Relaxed structures from a DFT study of these cases:
- Al on Ga's site with added H near the interface of amorphous Al2O3 on amorphous InGaZnO4
- Al on Ga's site near the interface of amorphous Al2O3 on amorphous InGaZnO4

They can include metastable forms and reference structures, such as a clean host or a free molecule. Learned potentials proposed many of the starting structures, and made any amorphous part.

A periodic cell (Al53Ga19HIn20O158Zn20, charge +1), relaxed in r2SCAN:
271
Lattice="11 0 0 0 11 0 0 0 25.6374" pbc="T T T"
Ga 8.29 3.711 0.329
O 7.589 9.483 0.251
O 0.287 9.915 0.25
In 2.566 3.919 0.523
Zn 6.918 0.247 0.641
Zn 3.546 0.559 0.658
O 5.703 7.194 0.662
Ga 5.716 5.304 1.063
O 8.992 5.289 1.069
In 10.959 6.133 1.135
In 3.573 7.471 1.084
O 1.404 7.715 1.121
In 9.425 9.091 1.078
O 5.92 3.202 1.193
O 3.862 5.348 1.338
O 3.348 9.863 1.63
O 3.064 2.166 1.684
O 9.031 2.628 1.669
Zn 10.946 2.875 1.66
O 0.388 0.956 1.761
Zn 1.475 9.624 1.838
O 0.918 4.452 2.183
O 5.914 0.283 2.372
O 9.684 7.506 2.51
Ga 5.926 2.101 2.601
O 8.873 10.494 2.627
O 6.429 5.557 2.843
Zn 8.479 5.756 2.923
O 4.312 7.683 3.087
Ga 10.435 0.281 3.172
In 4.357 9.843 3.443
Ga 2.928 2.043 3.49
O 0.509 9.723 3.548
Zn 8.936 2.811 3.593
O 1.129 6.739 3.677
O 4.681 2.715 3.849
Zn 4.977 4.719 3.93
Ga 10.777 7.955 3.936
O 7.216 2.039 3.982
Ga 1.344 4.883 3.957
O 9.367 4.545 4.238
In 7.434 10.867 4.242
Zn 2.911 7.152 4.32
In 6.09 7.275 4.287
O 3.112 0.403 4.391
O 1.694 3.006 4.396
O 6.089 9.326 4.416
O 10.158 1.434 4.571
O 3.218 5.21 4.563
O 7.97 6.921 5.058
O 3.068 8.875 5.193
Zn 1.618 10.148 5.154
Ga 5.863 2.504 5.449
O 6.252 4.303 5.465
Zn 0.122 2.893 5.681
O 10.627 8.091 5.717
O 0.803 4.935 5.83
O 8.657 10.186 5.795
O 6.112 0.715 5.921
In 8.344 5.005 5.97
O 5.103 6.808 6.121
Zn 3.975 0.561 6.199
In 2.743 4.079 6.359
O 4.209 2.475 6.489
Zn 0.269 6.545 6.71
In 8.721 8.243 6.676
In 9.88 0.501 6.831
O 0.764 10.56 6.799
In 3.956 8.238 6.999
O 9.634 2.618 7.055
O 1.403 2.691 7.232
Zn 5.686 5.381 7.342
O 9.414 6.264 7.43
O 1.771 7.689 7.613
O 4.28 10.261 7.566
O 7.417 4.386 7.76
In 6.428 10.778 7.839
O 7.063 8.763 7.906
O 3.984 4.601 8
Al 0.892 9.247 7.973
H 2.357 1.871 8.089
O 8.402 0.401 8.407
Ga 4.402 2.809 8.443
O 10.255 8.886 8.53
O 5.998 1.861 8.619
In 8.043 2.56 8.579
O 3.017 1.582 8.818
In 0.161 3.18 8.814
Zn 8.429 5.535 9.041
O 4.256 8.078 9.113
O 10.868 1.133 9.332
O 6.065 5.996 9.305
O 1.96 9.79 9.314
Zn 2.216 7.167 9.442
Ga 3.821 9.831 9.559
O 9.385 3.875 9.703
In 6.399 8.042 9.726
Zn 1.61 0.59 9.88
O 1.622 4.018 10.028
O 5.56 10.409 10.005
Ga 10.023 7.93 10.101
O 8.358 7.077 10.276
In 9.373 0.194 10.422
O 4.537 3.376 10.356
Ga 4.777 5.232 10.354
O 0.483 6.877 10.403
Zn 5.94 1.447 10.57
O 7.897 1.715 10.665
O 3.238 6.287 10.775
Ga 2.828 3.061 11.118
O 9.752 9.357 11.298
O 2.138 1.417 11.519
In 9.142 2.992 11.747
In 1.157 5.321 11.688
O 3.468 9.334 11.651
Ga 4.269 7.435 11.94
O 5.455 5.867 12.04
Zn 7.587 6.354 12.038
O 5.96 8.4 11.981
O 5.175 1.215 12.289
O 10.991 3.584 12.333
Zn 5.165 10.295 12.254
O 10.089 0.977 12.402
O 8.15 4.628 12.489
O 2.795 4.166 12.581
Ga 0.888 1.289 12.854
Ga 9.834 8.97 13.117
Ga 2.327 9.127 13.199
O 8.351 7.782 13.279
Zn 4.36 4.801 13.426
O 3.261 7.407 13.439
O 0.573 8.289 13.389
O 0.448 5.625 13.649
Ga 5.981 1.988 13.698
O 7.851 2.174 13.741
O 1.56 10.775 13.726
Ga 6.73 8.443 13.827
O 5.901 3.794 14.023
Al 0.038 3.971 14.135
Al 7.739 4.076 14.107
O 6.308 10.205 14.051
O 0.704 2.289 14.369
Al 0.626 7.013 14.64
O 9.552 10.001 14.608
In 9.372 1.109 14.803
O 9.398 3.789 14.904
O 3.116 9.272 15.024
O 7.456 5.612 15.053
O 5.722 7.623 15.224
O 4.128 5.708 15.284
Al 3.639 7.542 15.281
O 5.362 1.448 15.39
Al 1.928 10.486 15.485
O 1.988 6.777 15.679
O 10.224 7.291 15.654
Al 6.223 10.928 15.672
O 3.072 3.38 15.753
Al 5.812 5.732 15.831
O 0.708 4.246 15.952
Al 2.469 5.046 16.03
Al 8.656 6.525 16.043
Al 1.392 2.498 16.068
Al 9.842 9.032 16.139
O 7.86 0.334 16.229
O 2.246 0.985 16.269
O 8.168 8.279 16.318
O 0.522 9.708 16.307
Al 4.604 2.769 16.385
O 10.508 1.886 16.564
Al 9.746 3.564 16.716
O 5.723 4.136 16.766
O 5.545 9.758 16.786
Al 6.518 8.232 16.944
O 8.919 5.174 17.199
O 8.038 2.843 17.275
O 3.945 7.687 17.262
O 6.637 6.409 17.381
Al 7.247 4.375 17.636
O 2.776 10.207 17.743
Al 7.888 1.172 17.788
O 2.51 5.221 17.806
Al 4.209 9.323 17.85
O 4.295 1.964 17.911
O 1.55 2.6 18.024
Al 1.042 9.627 18.015
Al 2.651 1.066 18.125
Al 2.726 6.887 18.309
O 10.164 9.127 18.423
O 10.33 3.547 18.499
O 1.373 7.983 18.516
O 6.471 0.547 18.64
Al 10.879 1.802 18.613
Al 1.169 4.317 18.646
O 6.75 8.52 18.717
O 0.862 0.22 18.804
O 9.307 0.841 18.774
O 0.136 5.774 18.866
Al 9.467 5.086 19.204
Al 7.21 6.811 19.166
Al 10.711 7.471 19.229
O 7.469 4.787 19.343
O 8.955 6.876 19.312
Al 5.115 1.547 19.463
O 4.564 9.361 19.639
Al 9.484 10.303 19.616
Al 6.384 9.991 19.794
O 3.339 0.933 19.885
O 3.448 6.753 19.926
O 1.886 4.254 20.34
O 0.455 1.932 20.421
O 5.992 2.832 20.448
O 5.946 6.416 20.363
O 8.005 10.175 20.497
Al 0.979 0.212 20.69
Al 4.839 7.788 20.743
Al 6.156 4.65 20.801
O 2.089 9.781 20.843
O 5.571 0.382 20.877
O 9.777 4.746 20.93
Al 3.766 10.515 20.933
O 0.124 7.511 20.963
O 10.463 10.349 21.044
Al 2.951 5.493 21.058
Al 1.293 3.007 21.473
O 6.198 8.804 21.469
O 4.377 4.595 21.652
Al 6.602 1.687 21.814
Al 0.052 5.819 21.794
Al 1.676 8.192 21.758
O 3.612 8.226 22.017
O 1.813 6.29 22.149
Al 7.6 9.631 22.13
O 8.275 2.357 22.24
O 7.204 4.871 22.306
Al 8.896 4.21 22.388
O 0.994 0.488 22.509
O 2.687 2.476 22.511
O 0.409 3.967 22.633
Al 10.616 10.248 22.846
O 3.868 10.945 22.755
Al 4.139 3.388 22.934
O 6.996 0.12 23.003
O 9.068 9.089 22.985
O 5.614 2.42 23.13
O 9.795 5.962 23.083
Al 2.461 0.863 23.296
O 0.779 8.872 23.267
O 5.037 6.443 23.633
Al 4.159 7.915 23.643
Al 6.593 5.765 23.717
Al 5.355 10.837 23.727
Al 9.285 7.478 23.768
Al 8.717 1.727 23.855
O 10.009 0.534 24.181
O 9.316 3.544 24.214
O 7.592 7.17 24.213
Al 0.104 3.93 24.335
O 5.377 9.136 24.254
O 4.06 3.462 24.713
O 2.847 8.068 24.78
O 2.139 0.545 24.96
Al 5.727 2.653 25.023
Al 1.056 8.406 25.004
O 6.687 4.6 25.098
O 5.202 0.813 25.227
O 7.516 1.946 25.17
O 1.022 5.14 25.208
O 10.28 7.674 25.229
Al 6.567 8.23 25.213
O 0.571 2.58 25.376
Al 0.436 0.744 25.516

A periodic cell (Al53Ga19HIn20O158Zn20, charge +1), relaxed in r2SCAN:
271
Lattice="11 0 0 0 11 0 0 0 25.6374" pbc="T T T"
O 7.54 9.455 0.219
O 0.267 9.88 0.205
Ga 8.283 3.709 0.31
In 2.541 3.889 0.491
Zn 6.922 0.238 0.623
Zn 3.531 0.544 0.667
O 5.675 7.159 0.672
In 9.388 9.05 1.003
Ga 5.681 5.266 1.057
O 8.953 5.269 1.129
In 3.533 7.42 1.062
O 1.364 7.681 1.13
O 5.831 3.186 1.167
In 10.923 6.098 1.177
O 3.825 5.311 1.323
O 9.038 2.602 1.62
Zn 10.943 2.853 1.621
O 3.311 9.822 1.587
O 0.395 0.931 1.7
O 3.02 2.158 1.696
Zn 1.438 9.605 1.8
O 0.914 4.402 2.216
O 5.845 0.276 2.339
O 9.632 7.514 2.498
O 8.799 10.516 2.471
Ga 5.805 2.102 2.577
O 6.371 5.5 2.848
Ga 10.368 0.257 3.04
Zn 8.441 5.778 2.99
O 4.221 7.619 3.076
In 4.255 9.773 3.417
Ga 2.806 2.049 3.492
Zn 8.865 2.837 3.523
O 0.435 9.715 3.497
O 1.037 6.696 3.695
O 7.148 2.075 3.893
O 4.583 2.688 3.87
Zn 4.914 4.687 3.92
Ga 10.723 7.96 3.915
Ga 1.312 4.857 3.988
In 7.312 10.855 4.043
O 2.99 0.366 4.295
O 9.428 4.508 4.267
Zn 2.83 7.112 4.316
In 5.992 7.221 4.272
O 6.018 9.275 4.335
O 10.132 1.423 4.42
O 1.625 2.982 4.535
O 3.167 5.175 4.572
O 7.907 6.802 4.948
Zn 1.51 10.126 5.135
O 2.956 8.852 5.153
Ga 5.803 2.499 5.439
O 6.188 4.276 5.49
O 8.518 10.13 5.589
Zn 10.884 3.187 5.691
O 10.569 8.152 5.699
O 6.07 0.706 5.766
O 0.837 4.978 5.929
Zn 3.962 0.53 5.989
In 8.294 4.892 5.992
O 5.016 6.806 6.129
In 9.734 0.596 6.387
In 2.712 4.007 6.395
O 4.101 2.368 6.533
In 8.603 8.18 6.5
O 9.25 2.726 6.645
Zn 0.263 6.629 6.762
O 0.648 10.706 6.756
In 3.805 8.201 6.999
O 4.347 10.245 7.291
O 1.128 2.745 7.417
Zn 5.605 5.404 7.397
O 9.385 6.307 7.367
H 1.353 1.802 7.486
O 1.648 7.84 7.625
In 6.53 10.773 7.621
O 7.345 4.502 7.83
O 7.112 8.764 7.833
O 3.964 4.467 7.993
Al 0.804 9.415 7.981
O 8.512 0.48 8.114
O 6.099 1.853 8.512
In 8.079 2.61 8.479
Ga 4.404 2.678 8.519
O 10.222 9.125 8.735
Zn 8.441 5.615 9.016
O 4.147 8.377 9.096
Ga 3.916 10.31 9.147
O 3.45 1.188 9.237
O 5.907 6.184 9.276
O 1.967 9.871 9.264
In 0.263 3.234 9.42
O 10.984 1.197 9.62
O 9.335 3.872 9.632
Zn 2.259 7.72 9.643
In 6.301 8.203 9.698
O 5.764 10.395 9.752
In 9.411 10.934 9.978
Zn 1.726 0.578 10.119
O 1.964 4.001 10.103
Ga 10.035 7.936 10.196
O 8.354 7.114 10.262
O 4.686 3.442 10.362
Ga 4.764 5.31 10.399
O 0.554 6.961 10.427
Zn 6.098 1.259 10.487
O 8.059 1.489 10.549
O 3.257 6.454 10.786
Ga 3.099 2.979 11.281
O 9.784 9.408 11.356
O 2.194 1.455 11.732
In 1.435 5.434 11.673
In 9.069 2.793 11.806
O 3.37 9.383 11.854
O 10.932 3.715 12.023
O 5.499 5.982 12.049
Zn 7.585 6.316 12
Ga 4.258 7.562 11.999
O 5.902 8.551 11.964
O 5.214 1.271 12.201
O 8.141 4.56 12.424
Zn 4.975 10.376 12.413
O 2.974 4.234 12.592
O 10.145 1.135 12.811
Ga 0.976 1.293 13.087
Ga 9.811 8.949 13.145
O 8.306 7.776 13.235
Ga 2.275 9.12 13.341
O 0.555 8.251 13.434
Zn 4.435 4.979 13.496
O 3.269 7.335 13.509
O 0.621 5.577 13.645
Ga 5.94 2.052 13.673
O 7.808 2.199 13.744
Al 10.976 3.977 13.806
Ga 6.699 8.477 13.781
O 1.52 10.764 13.928
O 5.907 3.847 14.028
Al 7.757 4.099 14.085
O 6.242 10.234 14.057
O 1.011 2.653 14.302
O 9.508 9.933 14.638
Al 0.645 6.956 14.669
In 9.309 1.05 14.814
O 9.487 3.871 14.802
O 7.47 5.612 15.05
O 3.127 9.247 15.091
O 5.746 7.649 15.225
Al 3.662 7.528 15.336
O 5.32 1.477 15.358
O 4.159 5.726 15.38
O 10.215 7.232 15.634
O 1.99 6.774 15.742
Al 1.97 10.453 15.67
Al 6.172 10.954 15.671
O 3.079 3.428 15.837
Al 5.85 5.726 15.875
Al 1.399 2.556 16.081
Al 2.489 5.071 16.127
Al 8.645 6.504 16.077
Al 9.852 8.977 16.124
O 7.817 0.305 16.22
O 2.252 1.034 16.286
O 10.544 1.891 16.393
Al 4.604 2.783 16.41
O 0.708 4.281 16.386
O 8.198 8.26 16.372
O 0.499 9.667 16.376
Al 9.866 3.594 16.657
O 5.761 4.117 16.787
O 5.53 9.779 16.801
Al 6.527 8.257 16.944
O 8.085 2.787 17.194
O 8.917 5.132 17.193
O 3.964 7.696 17.296
O 6.653 6.432 17.378
Al 7.299 4.281 17.632
O 2.736 10.191 17.678
Al 7.905 1.147 17.773
O 4.306 1.943 17.918
O 2.604 5.236 17.89
Al 4.197 9.337 17.859
Al 2.642 1.073 18.14
O 1.532 2.546 18.102
Al 0.998 9.59 18.087
Al 2.757 6.901 18.355
O 10.28 3.483 18.516
Al 1.129 4.328 18.489
O 10.17 9.083 18.507
O 1.383 7.96 18.573
O 6.491 0.545 18.652
O 9.333 0.801 18.744
Al 10.893 1.795 18.714
O 6.755 8.526 18.725
O 0.096 5.755 18.828
O 0.86 0.189 18.858
Al 7.202 6.801 19.149
Al 9.457 5.039 19.209
O 7.462 4.731 19.331
O 8.937 6.832 19.338
Al 10.692 7.429 19.255
Al 5.118 1.522 19.467
O 4.554 9.355 19.64
Al 9.477 10.283 19.641
Al 6.385 9.984 19.799
O 3.349 0.892 19.879
O 3.461 6.767 19.968
O 1.828 4.271 20.301
O 5.952 6.396 20.353
O 0.423 1.89 20.495
O 5.982 2.807 20.452
O 7.996 10.185 20.52
Al 0.963 0.174 20.737
Al 6.147 4.626 20.776
Al 4.845 7.77 20.756
O 5.571 0.359 20.886
O 9.774 4.701 20.936
O 2.076 9.751 20.853
Al 3.757 10.481 20.943
Al 2.931 5.464 21.027
O 0.116 7.456 20.983
O 10.442 10.321 21.078
Al 1.292 3.027 21.442
O 6.198 8.784 21.476
O 4.361 4.57 21.623
Al 6.588 1.665 21.813
Al 0.064 5.768 21.801
Al 1.671 8.152 21.76
O 3.614 8.24 22.024
Al 7.591 9.617 22.142
O 8.257 2.335 22.241
O 1.831 6.268 22.159
O 7.182 4.847 22.296
Al 8.868 4.188 22.378
O 2.674 2.448 22.474
O 0.987 0.419 22.556
O 0.441 3.975 22.638
O 3.862 10.934 22.756
Al 4.121 3.365 22.903
Al 10.6 10.2 22.868
O 6.984 0.098 23.026
O 9.048 9.056 23.001
O 5.599 2.405 23.123
O 9.782 5.916 23.084
Al 2.458 0.852 23.295
O 0.753 8.812 23.266
O 5.016 6.414 23.638
Al 4.13 7.881 23.642
Al 6.572 5.733 23.707
Al 5.337 10.804 23.735
Al 9.263 7.433 23.754
Al 8.688 1.7 23.854
O 9.981 0.511 24.186
O 9.302 3.523 24.209
O 7.57 7.135 24.21
Al 0.084 3.931 24.324
O 5.335 9.103 24.261
O 4.028 3.44 24.683
O 2.811 8.007 24.775
O 2.143 0.54 24.962
Al 5.697 2.629 25.004
Al 1.025 8.346 24.995
O 6.677 4.576 25.096
O 5.18 0.794 25.225
O 7.489 1.935 25.169
O 0.978 5.13 25.238
O 10.25 7.62 25.224
Al 6.527 8.188 25.203
O 0.575 2.569 25.342
Al 0.428 0.723 25.47

A periodic cell (Al53Ga19HIn20O158Zn20, charge +1), relaxed in r2SCAN:
271
Lattice="11 0 0 0 11 0 0 0 25.6374" pbc="T T T"
Ga 8.29 3.722 0.334
O 7.581 9.477 0.253
O 0.284 9.91 0.259
In 2.572 3.919 0.505
Zn 6.919 0.248 0.619
Zn 3.547 0.541 0.652
O 5.709 7.187 0.671
Ga 5.725 5.3 1.07
In 3.572 7.451 1.065
O 1.4 7.701 1.133
In 9.421 9.083 1.069
O 5.902 3.198 1.182
O 8.991 5.268 1.159
In 10.951 6.124 1.153
O 3.867 5.338 1.33
O 9.055 2.599 1.629
Zn 10.961 2.876 1.649
O 3.353 9.824 1.587
O 3.078 2.166 1.664
O 0.418 0.961 1.771
Zn 1.481 9.614 1.836
O 0.935 4.439 2.194
O 5.898 0.27 2.348
O 9.697 7.514 2.518
Ga 5.877 2.089 2.58
O 8.885 10.504 2.6
O 6.438 5.53 2.853
Zn 8.499 5.791 3.019
O 4.318 7.644 3.072
Ga 10.443 0.285 3.163
In 4.373 9.795 3.387
Ga 2.897 2.033 3.46
Zn 8.888 2.825 3.523
O 0.507 9.722 3.539
O 1.116 6.708 3.709
O 7.196 2.053 3.922
O 4.654 2.7 3.856
Zn 4.997 4.699 3.916
Ga 10.788 7.957 3.94
Ga 1.377 4.865 3.962
In 7.439 10.862 4.18
O 3.098 0.364 4.288
O 9.451 4.454 4.335
Zn 2.916 7.131 4.301
In 6.082 7.252 4.309
O 1.683 2.979 4.424
O 6.113 9.302 4.358
O 3.232 5.181 4.533
O 10.125 1.428 4.567
O 8.007 6.855 4.972
Zn 1.633 10.121 5.136
O 3.071 8.851 5.159
Ga 5.86 2.493 5.445
O 6.256 4.274 5.484
Zn 10.954 3.067 5.569
O 10.653 8.099 5.72
O 6.178 0.713 5.839
O 8.618 10.181 5.787
O 0.881 4.897 5.905
Zn 4.073 0.483 5.999
In 8.325 4.99 6.005
O 5.077 6.759 6.12
In 2.807 4.002 6.311
O 4.179 2.35 6.486
In 9.872 0.547 6.726
Zn 0.333 6.549 6.75
In 8.762 8.225 6.677
O 0.776 10.629 6.765
In 3.885 8.158 7.008
O 9.688 2.681 7.074
O 1.408 2.584 7.228
O 4.418 10.202 7.314
H 1.727 1.679 7.367
Zn 5.639 5.361 7.411
O 9.454 6.245 7.4
O 1.753 7.729 7.593
In 6.582 10.743 7.712
O 7.403 4.454 7.815
O 7.092 8.706 7.846
Al 0.855 9.278 7.922
O 3.974 4.442 7.97
O 8.491 0.451 8.359
O 6.064 1.846 8.546
Ga 4.365 2.637 8.484
O 10.223 8.892 8.484
In 8.043 2.596 8.584
In 0.16 3.152 8.888
Zn 8.471 5.58 9.042
O 3.391 1.125 9.113
O 4.169 8.323 9.113
Ga 3.905 10.249 9.163
O 5.894 6.107 9.288
O 1.948 9.773 9.256
O 10.938 1.128 9.379
Zn 2.232 7.646 9.635
O 9.382 3.898 9.7
In 6.292 8.152 9.705
O 5.725 10.382 9.829
Zn 1.664 0.564 9.955
O 1.683 3.93 10.01
Ga 9.985 7.946 10.075
O 8.306 7.108 10.241
O 4.53 3.394 10.336
In 9.404 0.221 10.425
Ga 4.686 5.263 10.371
O 0.48 6.954 10.405
Zn 5.996 1.308 10.509
O 7.927 1.714 10.648
O 3.179 6.382 10.773
Ga 2.882 2.999 11.171
O 9.745 9.376 11.276
O 2.125 1.398 11.607
In 1.217 5.35 11.624
In 9.112 3.022 11.764
O 3.372 9.339 11.804
O 5.41 5.915 12.037
Zn 7.496 6.371 11.992
Ga 4.201 7.494 11.982
O 5.885 8.463 11.986
O 5.181 1.22 12.234
O 10.948 3.682 12.276
Zn 4.99 10.321 12.347
O 10.075 1.017 12.457
O 2.832 4.194 12.542
O 8.086 4.654 12.467
Ga 0.881 1.256 12.927
Ga 9.79 8.944 13.083
O 8.287 7.796 13.241
Ga 2.266 9.121 13.288
O 0.525 8.28 13.406
Zn 4.339 4.872 13.451
O 3.221 7.354 13.506
O 0.585 5.617 13.648
Ga 5.938 2.015 13.669
O 7.81 2.201 13.728
Ga 6.67 8.468 13.799
O 1.483 10.761 13.839
O 5.864 3.815 14.021
Al 0.038 4.005 14.083
Al 7.707 4.102 14.095
O 6.236 10.224 14.063
O 0.793 2.397 14.331
Al 0.63 6.998 14.647
O 9.501 10.001 14.556
In 9.307 1.11 14.784
O 9.396 3.826 14.855
O 7.427 5.617 15.062
O 3.077 9.259 15.079
O 5.706 7.639 15.237
O 4.105 5.713 15.336
Al 3.614 7.533 15.32
O 5.321 1.472 15.37
O 10.182 7.273 15.599
Al 1.901 10.469 15.585
Al 6.172 10.951 15.675
O 3.041 3.401 15.778
O 1.952 6.793 15.751
Al 5.794 5.743 15.857
O 0.652 4.261 16.009
Al 9.808 9.021 16.037
Al 1.371 2.515 16.059
Al 2.432 5.057 16.062
Al 8.623 6.526 16.054
O 7.821 0.334 16.216
O 2.222 1.004 16.286
O 8.163 8.292 16.336
Al 4.579 2.787 16.389
O 0.447 9.7 16.353
O 10.492 1.887 16.5
Al 9.779 3.592 16.676
O 5.714 4.139 16.783
O 5.512 9.778 16.802
Al 6.501 8.256 16.946
O 8.045 2.837 17.239
O 8.912 5.175 17.197
O 3.939 7.684 17.286
O 6.637 6.429 17.383
Al 7.254 4.354 17.629
O 2.717 10.192 17.716
Al 7.882 1.175 17.774
O 2.498 5.215 17.836
O 4.276 1.962 17.91
Al 4.168 9.33 17.851
O 1.52 2.599 18.039
Al 2.62 1.071 18.13
Al 0.974 9.61 18.066
Al 2.709 6.885 18.321
O 10.306 3.54 18.493
O 6.466 0.561 18.642
Al 10.864 1.808 18.633
O 1.36 7.973 18.551
O 10.174 9.12 18.552
Al 1.147 4.317 18.654
O 6.742 8.534 18.722
O 0.847 0.227 18.826
O 9.298 0.84 18.767
O 0.116 5.769 18.897
Al 9.449 5.075 19.213
Al 7.197 6.819 19.16
O 7.458 4.769 19.338
O 8.937 6.861 19.335
Al 10.69 7.466 19.272
Al 5.101 1.548 19.46
O 4.541 9.367 19.637
Al 9.465 10.322 19.654
Al 6.368 10.001 19.792
O 3.323 0.926 19.882
O 3.442 6.753 19.935
O 1.875 4.252 20.35
O 0.434 1.938 20.442
O 5.94 6.415 20.359
O 5.981 2.828 20.453
O 7.979 10.198 20.516
Al 0.959 0.219 20.711
Al 4.828 7.787 20.737
Al 6.151 4.648 20.791
O 5.553 0.382 20.878
O 9.767 4.73 20.942
O 2.064 9.782 20.858
Al 3.747 10.512 20.933
O 0.103 7.501 21.005
Al 2.944 5.491 21.059
O 10.433 10.384 21.086
Al 1.29 3.008 21.481
O 6.182 8.801 21.473
O 4.373 4.596 21.648
Al 6.594 1.681 21.812
Al 0.048 5.803 21.807
Al 1.662 8.188 21.772
O 3.602 8.229 22.017
Al 7.585 9.626 22.137
O 1.812 6.285 22.16
O 8.268 2.354 22.252
O 7.192 4.868 22.306
Al 8.88 4.205 22.392
O 0.986 0.495 22.532
O 2.687 2.473 22.512
O 0.413 3.97 22.644
O 3.857 10.94 22.756
Al 4.14 3.386 22.924
Al 10.605 10.252 22.87
O 6.983 0.114 23.009
O 9.054 9.087 22.998
O 5.612 2.418 23.128
O 9.786 5.947 23.098
Al 2.459 0.864 23.303
O 0.767 8.873 23.282
O 5.03 6.437 23.646
Al 4.15 7.907 23.639
Al 6.588 5.763 23.717
Al 5.343 10.826 23.724
Al 9.28 7.472 23.766
Al 8.71 1.726 23.865
O 10 0.532 24.205
O 9.311 3.542 24.229
O 7.587 7.167 24.214
Al 0.098 3.93 24.34
O 5.363 9.128 24.261
O 4.062 3.466 24.702
O 2.833 8.045 24.775
O 2.138 0.537 24.965
Al 5.72 2.644 25.015
Al 1.048 8.393 25.01
O 6.704 4.607 25.107
O 5.193 0.809 25.219
O 7.504 1.943 25.172
O 1.008 5.139 25.223
O 10.271 7.661 25.236
Al 6.56 8.224 25.213
O 0.581 2.577 25.372
Al 0.438 0.741 25.519
